Relaxed structures: amorphous Hf54Si24La11Ti11 oxide

A learned potential made each cell by melting and quenching, and DFT then relaxed it at 0 K.

A cell of the glass, with its volume free (Hf18La4O66Si8Ti4), relaxed in r2SCAN+rVV10:
100
Lattice="10.8866 0 0 0 10.8866 0 0 0 10.8866" pbc="T T T"
O 7.234 4.087 0.084
O 9.338 7.038 0.249
O 1.503 10.471 0.189
Hf 7.365 1.932 0.321
Si 8.764 9.74 0.312
O 0.675 2.665 0.435
O 3.646 2.981 0.368
O 9.876 4.48 0.65
O 1.49 7.717 0.587
O 3.674 9.022 0.618
O 7.283 9.031 0.551
Hf 2.248 1.404 0.659
Ti 8.29 5.623 0.805
Hf 5.041 4.444 0.895
O 3.67 6.044 0.937
Si 2.039 6.142 0.958
O 6.372 6.149 1.085
O 9.129 2.213 1.531
Si 10.437 3.181 1.459
O 5.959 2.788 1.694
O 3.951 0.555 1.782
O 9.282 9.746 1.869
O 7.07 0.59 1.982
O 1.189 5.963 2.318
O 5.587 8.187 2.421
O 1.322 1.288 2.498
O 8.356 5.668 2.544
La 10.773 7.794 2.526
Hf 7.165 9.498 2.581
Ti 5.327 1.423 2.745
Hf 3.859 9.408 2.673
O 1.634 9.554 2.715
O 10.726 3.367 3.065
O 4.941 5.004 3.089
Hf 6.516 6.362 3.341
Si 1.471 0.074 3.503
La 9.108 1.338 3.618
O 4.156 2.593 3.595
O 5.515 10.414 3.615
O 7.972 7.857 3.674
O 3.293 7.971 3.88
Si 4.02 4.109 4.142
O 2.48 4.564 4.226
O 2.971 0.031 4.253
O 6.763 1.824 4.285
O 8.118 10.267 4.408
O 0.315 0.164 4.646
Ti 0.74 4.076 4.559
O 7.323 4.823 4.746
O 10.65 8.577 4.829
O 10.114 5.044 5.199
O 5.697 7.139 5.2
Hf 8.809 8.521 5.429
Hf 6.4 10.838 5.527
O 4.734 4.215 5.614
Hf 3.76 7.796 5.734
Si 3.624 0.238 5.757
O 0.954 2.835 5.754
Si 8.596 5.114 5.761
O 4.805 1.321 5.932
Hf 6.455 3.042 5.921
O 4.524 9.776 5.963
O 8.417 6.673 6.334
Hf 0.607 9.856 6.373
O 7.446 1.253 6.612
O 2.921 6.144 6.603
O 2.006 8.491 6.646
O 7.245 9.313 6.606
O 2.346 0.357 6.698
O 8.202 3.926 6.838
Hf 6.47 7.448 7.174
O 9.847 8.934 7.288
O 0.022 0.55 7.534
O 6.221 5.527 7.639
Hf 1.48 2.049 7.69
Hf 4.229 4.976 7.66
O 4.685 7.836 7.748
O 5.738 3.04 7.816
O 3.11 3.339 7.839
Ti 2.119 7.172 8.193
La 8.791 0.397 8.326
O 0.174 3.238 8.498
O 0.351 6.538 8.614
Hf 7.264 4.137 8.869
Hf 9.383 7.514 9.04
O 7.387 7.764 8.958
O 3.281 6.164 9.068
O 8.876 5.43 9.182
O 2.291 8.714 9.222
O 8.203 2.453 9.307
O 2.573 1.408 9.417
Hf 4.332 2.432 9.374
O 5.123 4.427 9.704
Hf 10.812 4.715 9.682
O 9.714 9.238 9.986
O 5.782 1.344 10.108
La 5.338 7.711 10.538
O 8.468 0.322 10.625
O 1.506 5.166 10.696
Si 2.174 9.06 10.789

A cell of the glass, with its volume free (Hf19La4O66Si8Ti3), relaxed in r2SCAN+rVV10:
100
Lattice="10.9552 0 0 0 10.9552 0 0 0 10.9552" pbc="T T T"
O 9.282 9.918 0.168
O 4.189 0.004 0.268
O 0.598 3.887 0.257
O 6.452 8.444 0.348
O 2.03 9.104 0.394
O 9.995 1.568 0.632
Si 8.598 2.395 0.588
Hf 0.876 7.39 0.811
O 3.044 3.207 1.02
O 8.095 6.395 0.971
O 2.655 6.513 1.139
Hf 5.92 0.681 1.242
O 9.116 3.816 1.251
Hf 4.992 3.854 1.294
Si 7.344 7.693 1.505
La 4.193 8.527 1.646
Hf 10.466 10.655 1.602
O 7.64 1.741 1.714
Hf 0.043 2.972 2.009
O 1.037 1.161 2.076
O 0.214 8.851 2.098
O 4.805 1.903 2.411
O 8.314 8.557 2.439
O 6.583 4 2.513
O 0.376 6.317 2.514
O 6.137 7.173 2.54
O 6.252 10.239 2.573
Hf 2.903 1.436 2.899
O 4.348 5.08 2.912
Hf 2.388 5.655 2.978
O 1.526 3.759 3.065
O 3.225 10.465 3.104
O 9.418 10.88 3.151
O 2.499 7.669 3.504
O 9.94 2.874 3.687
Hf 7.938 3.028 3.677
Hf 6.2 5.652 3.808
Hf 10.889 7.929 3.921
Hf 7.841 9.904 3.888
O 8.075 5.004 4.263
O 7.453 1.001 4.556
O 2.514 1.892 4.748
O 4.907 8.699 4.724
O 9.236 8.439 4.829
Hf 2.985 9.225 4.755
O 0.9 9.409 4.931
O 2.557 5.314 5.038
O 6.847 3.196 5.428
La 0.738 3.455 5.387
O 0.436 6.657 5.428
O 6.148 6.418 5.641
O 5.042 1.282 5.738
Si 6.606 1.613 5.83
O 7.19 9.234 5.863
Si 1.955 6.475 5.977
O 2.805 7.776 6.296
Ti 5.683 8.225 6.268
O 2.808 10.523 6.292
O 9.859 10.608 6.351
Hf 3.296 1.47 6.597
O 9.833 3.434 6.641
La 8.06 4.974 6.804
Hf 0.775 10.293 6.822
Hf 9 8.905 6.869
O 2.811 3.405 7.123
O 1.141 1.342 7.179
O 7.129 1.331 7.337
O 1.593 5.657 7.437
O 9.246 6.922 7.36
O 5.196 9.445 7.591
O 0.001 8.714 7.804
Si 2.88 4.72 8.039
O 4.175 5.613 8.033
O 6.184 7.166 8.233
O 6.082 3.796 8.279
Hf 10.916 6.709 8.499
O 4.329 1.29 8.587
La 10.487 2.4 8.616
O 8.034 9.251 8.775
O 10.202 4.847 8.941
O 9.474 0.485 9.01
O 2.326 10.111 8.973
Hf 6.368 2.027 9.054
Ti 5.741 5.453 9.109
Hf 5.998 8.788 9.254
O 7.613 5.469 9.352
O 1.653 7.425 9.53
O 2.492 4.365 9.559
Ti 3.21 0.574 9.813
Si 2.554 8.716 9.834
Si 8.525 10.449 9.805
O 8.166 2.778 10.034
O 4.126 8.406 10.035
O 1.894 1.857 10.076
O 7.003 0.155 10.213
O 10.324 6.87 10.477
Hf 9.035 5.26 10.63
Si 2.044 3.374 10.722
O 5.213 5.224 10.811
O 5.603 2.404 10.92

A cell of the glass, with its volume free (Hf18La4O66Si8Ti4), relaxed in r2SCAN+rVV10:
100
Lattice="10.9223 0 0 0 10.9223 0 0 0 10.9223" pbc="T T T"
O 1.596 1.117 0.242
O 9.073 4.124 0.162
O 4.941 4.332 0.176
Si 8.684 2.543 0.302
Hf 2.228 6.424 0.313
Si 0.085 0.586 0.634
Si 3.652 3.452 0.707
O 9.967 1.779 0.973
O 2.421 4.398 1.05
O 7.352 2.447 1.247
O 2.405 8.453 1.185
O 9.749 8.717 1.241
Hf 9.668 5.536 1.436
Hf 5.811 5.972 1.412
O 0.521 6.595 1.499
Hf 5.721 1.125 1.674
O 4.053 2.313 1.777
O 3.8 6.436 1.801
O 5.894 8.037 1.816
Hf 7.768 8.853 1.812
O 7.781 5.856 2.046
O 0.424 10.682 1.978
Hf 0.644 8.677 2.235
Hf 3.93 8.689 2.436
O 4.486 10.617 2.417
O 7.3 10.683 2.442
O 9.944 4.178 2.89
O 5.491 4.731 2.947
O 8.475 8.241 3.494
O 2.331 9.52 3.542
La 2.569 1.157 3.637
O 6.249 1.73 3.642
La 7.602 3.898 3.612
Hf 3.618 5.35 3.703
O 1.691 5.561 3.948
Si 7.307 0.501 3.953
O 8.742 1.237 4.074
O 3.95 7.482 4.063
O 0.203 8.307 4.114
O 3.442 3.391 4.282
O 0.7 2.542 4.481
Hf 0.149 4.553 4.587
O 9.694 6.034 4.639
Si 8.607 7.211 4.716
O 7.145 6.467 4.778
O 0.672 0.016 5.126
O 6.819 10.438 5.09
Ti 1.28 9.282 5.172
Hf 10.185 1.456 5.417
O 4.053 1.116 5.565
O 4.302 5.565 5.684
O 6.427 3.833 5.766
Hf 4.529 2.986 5.884
Ti 3.809 7.642 5.896
O 9.716 3.412 5.959
O 8.872 8.111 6.051
O 3.056 9.308 6.158
Hf 6.288 6.03 6.487
O 5.395 7.995 6.542
O 1.164 4.716 6.667
O 8.38 1.34 6.811
O 0.554 8.518 6.815
La 5.437 10.589 6.815
O 8.015 5.208 7.051
Si 9.949 8.161 7.23
Hf 7.74 3.205 7.34
O 2.778 7.061 7.348
O 10.75 1.336 7.442
O 3.517 3.548 7.542
O 5.761 2.269 7.658
Hf 0.121 3.361 7.747
Ti 2.644 5.291 7.735
O 6.976 7.042 8.194
O 9.582 9.422 8.233
O 4.825 5.542 8.292
O 9.799 6.997 8.344
Hf 9.16 0.473 8.507
O 7.2 10.695 8.535
O 9.461 4.01 8.568
La 2.414 8.999 8.757
O 2.793 0.362 8.864
Hf 5.015 3.623 9.017
O 6.951 4.036 9.088
Hf 8.288 5.668 9.126
O 1.264 2.68 9.163
O 5.313 9.122 9.2
Ti 5.427 7.153 9.283
O 2.043 5.369 9.381
Si 2.261 1.58 9.743
O 8.499 1.841 9.762
Si 6.526 10.032 9.846
O 3.743 7.275 10.086
O 0.881 7.975 10.106
Hf 9.895 8.448 10.112
O 3.579 2.532 10.204
O 10.404 10.661 10.266
O 6.515 6.356 10.475
O 7.695 9.169 10.615
O 9.152 6.67 10.696
O 5.904 0.214 10.844

A cell of the glass, with its volume free (Hf18La4O66Si8Ti4), relaxed in r2SCAN+rVV10:
100
Lattice="11.1073 0 0 0 11.1073 0 0 0 11.1073" pbc="T T T"
O 7.368 7.755 0.101
O 1.501 6.811 0.233
O 6.463 10.826 0.361
O 9.204 4.727 0.47
O 10.019 9.749 0.522
Hf 0.267 0.169 0.634
O 3.739 1.644 0.65
O 1.184 2.018 0.571
Hf 2.878 3.43 0.766
O 4.554 4.647 0.824
Hf 8.398 10.985 0.92
O 1.026 4.445 1.158
Hf 5.559 1.309 1.413
O 6.98 5.282 1.616
Si 1.03 6.029 1.589
O 7.628 1.454 2.009
Ti 7.299 7.915 2.03
Si 5.55 4.656 2.081
O 1.252 10.493 2.131
O 10.661 6.462 2.154
O 8.192 9.395 2.242
O 9.922 3.204 2.37
Hf 9.058 5.055 2.413
O 9.984 0.502 2.503
O 5.702 3.082 2.618
O 5.73 8.408 2.712
O 5.091 11.039 2.704
O 2.962 3.386 2.801
O 2.075 6.258 2.813
Ti 8.975 1.868 3.2
La 1.296 1.604 3.292
La 11.037 8.84 3.298
O 8.225 6.831 3.395
O 4.985 5.289 3.493
Si 5.173 9.699 3.6
O 7.806 4.138 3.958
Hf 2.923 4.869 4.002
O 3.696 9.296 4.131
O 10.008 4.96 4.55
O 2.969 0.948 4.599
O 10.467 2.223 4.721
Hf 5.986 3.721 4.714
O 1.296 3.923 4.69
O 8.287 1.016 4.81
O 6.157 10.018 4.849
O 0.689 10.823 4.818
O 9.649 9.257 5.009
Si 10.874 3.763 5.185
Hf 8.301 5.998 5.251
O 4.015 3.847 5.435
O 1.39 8.306 5.423
Hf 2.541 10.162 5.425
O 5.779 1.941 5.584
Hf 9.98 0.176 5.652
Hf 6.815 0.229 6.141
O 6.603 5.102 6.089
Hf 3.744 1.921 6.159
O 9.752 6.91 6.304
O 7.32 7.561 6.281
O 4.051 11.036 6.645
Ti 8.907 8.511 6.66
O 10.85 3.753 6.807
O 4.388 7.763 6.803
O 8.488 10.398 6.77
O 1.826 1.855 7.05
Ti 1.114 8.205 7.215
O 10.367 0.95 7.383
Hf 5.768 6.528 7.411
O 2.32 9.562 7.522
O 10.677 9.085 7.637
Si 0.968 3.128 7.678
O 2.173 4.268 7.653
O 6.188 10.331 7.796
Hf 4.444 9.417 7.976
O 7.415 1.49 8.075
O 4.208 2.511 8.084
O 4.676 5.125 8.359
Si 3.566 3.986 8.477
O 1.53 7.04 8.587
O 8.343 8.473 8.744
Hf 9.269 1.497 8.898
O 7.219 6.159 8.953
O 5.703 8.064 9.029
O 0.429 2.536 9.111
La 2.533 1.007 9.416
Hf 6.352 0.402 9.506
O 9.063 3.365 9.461
O 4.374 10.769 9.542
Si 7.203 7.672 9.6
Hf 10.036 9.343 9.604
O 0.254 5.035 9.791
O 8.417 10.87 9.828
O 2.97 3.637 9.933
Si 0.686 6.563 9.908
O 0.636 10.632 9.883
O 10.519 7.543 10.057
La 7.187 4.28 10.35
O 6.236 2.121 10.619
Hf 10.682 3.503 10.882
O 9.778 1.42 11.068

A cell of the glass, with its volume free (Hf19La2O67Si9Ti4), relaxed in r2SCAN+rVV10:
101
Lattice="10.9695 0 0 0 10.9695 0 0 0 10.9695" pbc="T T T"
O 10.523 7.896 0.048
Hf 1.536 8.361 0.005
O 5.208 7.129 0.051
O 10.42 2.924 0.2
Hf 2.739 0.396 0.508
O 3.548 2.448 0.548
Si 5.047 3.066 0.498
Hf 1.628 3.28 0.499
O 8.705 0.101 0.614
O 7.239 5.63 0.638
O 4.883 4.628 0.957
Si 5.697 6.007 1.093
O 1.316 10.032 1.09
Hf 9.208 6.904 1.18
O 6.063 2.18 1.337
O 2.007 4.764 1.64
O 10.285 5.127 1.561
O 7.897 8.219 1.572
O 1.593 1.594 1.815
La 6.102 9.329 1.911
O 4.075 0.022 1.984
O 1.278 7.586 2.015
Ti 9.772 3.4 2.065
Si 9.079 0.158 2.191
O 9.991 1.484 2.511
O 8.123 3.524 2.525
O 5.615 6.665 2.539
O 9.992 9.854 2.636
O 7.606 0.274 2.908
Ti 0.67 9.165 2.918
Hf 0.981 5.746 3.004
O 9.858 6.871 3.207
Hf 6.729 2.173 3.296
O 0.303 3.465 3.339
Ti 0.896 1.74 3.512
O 1.824 10.273 3.683
O 5.325 3.698 3.804
O 2.843 6.128 3.854
Hf 3.706 10.926 3.937
O 4.958 9.245 3.951
Hf 4.912 5.669 4.152
O 5.242 1.192 4.442
O 2.631 1.818 4.435
Si 9.786 7.541 4.703
O 0.339 8.243 4.662
O 0.06 0.677 4.836
O 8.614 8.631 4.927
O 7.72 2.354 4.995
O 0.668 5.436 5.068
O 6.516 6.013 5.206
Hf 4.266 2.721 5.408
Si 4.841 8.866 5.57
O 3.917 4.614 5.657
O 4.262 7.337 5.668
O 9.373 6.292 5.774
Hf 2.495 5.976 5.898
O 3.66 9.985 5.902
Si 10.442 1.211 6.22
O 10.102 2.794 6.154
O 6.244 9.202 6.292
O 8.994 0.507 6.589
Hf 10.486 4.752 6.714
Hf 8.22 9.46 6.69
O 5.833 2.84 6.817
Hf 7.527 6.038 6.801
La 1.389 9.478 6.791
Hf 7.851 2.327 6.876
O 10.205 8.885 7.042
O 8.395 4.313 7.231
O 1.514 4.418 7.155
O 1.827 7.262 7.242
O 3.335 2.214 7.32
O 0.626 0.962 7.35
O 8.097 7.672 7.675
O 3.55 5.626 7.983
O 6.698 0.835 8.169
Hf 1.549 2.548 8.303
O 10.825 6.119 8.345
Hf 5.023 1.901 8.432
O 10.637 3.442 8.585
O 4.635 8.701 8.6
Ti 1.761 5.812 8.684
O 6.467 5.782 8.862
Hf 9.964 8.015 8.902
O 8.698 9.701 8.921
O 8.829 1.762 9.175
Hf 4.562 6.818 9.151
O 0.868 8.929 9.164
O 4.072 0.357 9.411
O 1.918 4.176 9.697
Hf 7.819 0.124 9.845
Si 9.596 3.055 9.752
Si 4.63 9.835 9.756
O 5.47 3.1 9.886
O 1.693 1.558 10.014
O 8.385 4.107 9.956
Si 7.641 5.514 9.991
O 8.72 6.693 10.018
O 2.629 6.839 10.019
O 6.082 10.073 10.459
O 3.458 9.416 10.832

A cell of the glass, with its volume free (Hf18La4O66Si8Ti4), relaxed in r2SCAN+rVV10:
100
Lattice="10.883 0 0 0 10.883 0 0 0 10.883" pbc="T T T"
O 8.359 6.582 0.136
Hf 7.963 0.25 0.203
O 0.501 1.378 0.157
Si 4.145 3.73 0.365
Hf 2.368 0.763 0.473
O 8.522 2.114 0.541
O 4.131 10.14 0.677
O 2.962 2.697 0.839
O 10.044 4.621 0.775
O 6.674 9.327 0.894
O 6.28 0.891 1.183
Hf 10.458 2.754 1.307
O 2.808 6.587 1.284
O 9.388 10.377 1.294
Si 5.498 10.367 1.438
O 6.056 6.73 1.602
O 10.667 7.133 1.61
O 4.67 4.265 1.804
O 7.478 4.335 1.818
Hf 8.88 5.915 2.089
O 0.874 9.311 2.267
O 8.411 7.974 2.43
Ti 9.873 9.089 2.404
O 2.505 0.463 2.527
Hf 7.286 2.247 2.607
Hf 1.663 7.227 2.688
O 0.794 3.063 2.861
O 9.31 2.434 2.958
O 5.367 9.913 2.983
Hf 6.44 8.124 3.085
O 5.219 1.928 3.204
Hf 5.957 4.965 3.186
Si 2.03 9.975 3.231
O 2.956 8.653 3.302
La 3.031 2.854 3.548
O 7.46 0.49 3.624
O 10.207 5.327 3.786
O 2.452 5.752 3.812
O 7.529 6.206 3.788
O 5.045 6.784 3.983
O 9.727 9.773 4.105
O 7.046 3.466 4.197
Hf 5.364 0.508 4.546
Hf 10.412 3.123 4.545
O 0.559 7.487 4.507
O 4.495 4.461 4.626
Si 3.777 5.961 4.722
O 1.44 10.211 4.746
O 7.19 8.677 4.867
O 3.555 1.025 5.197
Si 10.655 6.175 5.157
O 4.62 9.575 5.441
Hf 8.322 10.82 5.392
O 9.252 1.712 5.525
O 1.324 2.725 5.554
Ti 0.019 9.041 5.629
Hf 7.581 6.819 5.745
O 6.631 1.267 5.926
O 9.286 4.251 5.852
O 9.546 7.174 5.926
O 3.564 6.409 6.213
Hf 7.536 3.153 6.282
O 6.815 5.079 6.28
O 0.524 5.328 6.29
Hf 2.842 10.319 6.371
O 9.738 9.995 6.645
Ti 5.34 8.939 6.969
O 1.224 9.098 6.953
Si 1.857 2.448 7.108
O 6.166 7.358 7.077
O 7.114 9.989 7.066
O 1.767 0.828 7.396
O 3.382 2.923 7.528
Ti 10.285 4.291 7.571
La 4.806 5.261 7.705
O 3.652 8.699 7.705
O 4.541 10.859 7.747
O 6.175 3.233 7.845
O 8.805 3.158 8.009
O 0.767 3.177 8.085
Hf 4.891 1.862 8.565
Si 7.096 10.261 8.635
La 0.048 10.284 8.799
O 9.782 5.417 8.888
O 6.076 9.076 9.192
O 6.586 0.77 9.316
O 8.542 10.24 9.369
O 6.292 5.809 9.487
Hf 3.844 9.691 9.501
O 10.291 8.331 9.58
O 3.641 0.946 9.833
La 7.763 4.094 9.925
O 1.596 6.56 9.877
O 1.978 9.946 10.102
O 4.183 7.589 10.173
O 5.272 3.061 10.291
O 3.623 4.973 10.279
Hf 10.525 6.641 10.337
Si 3.028 6.48 10.596
Hf 6.446 7.349 10.641
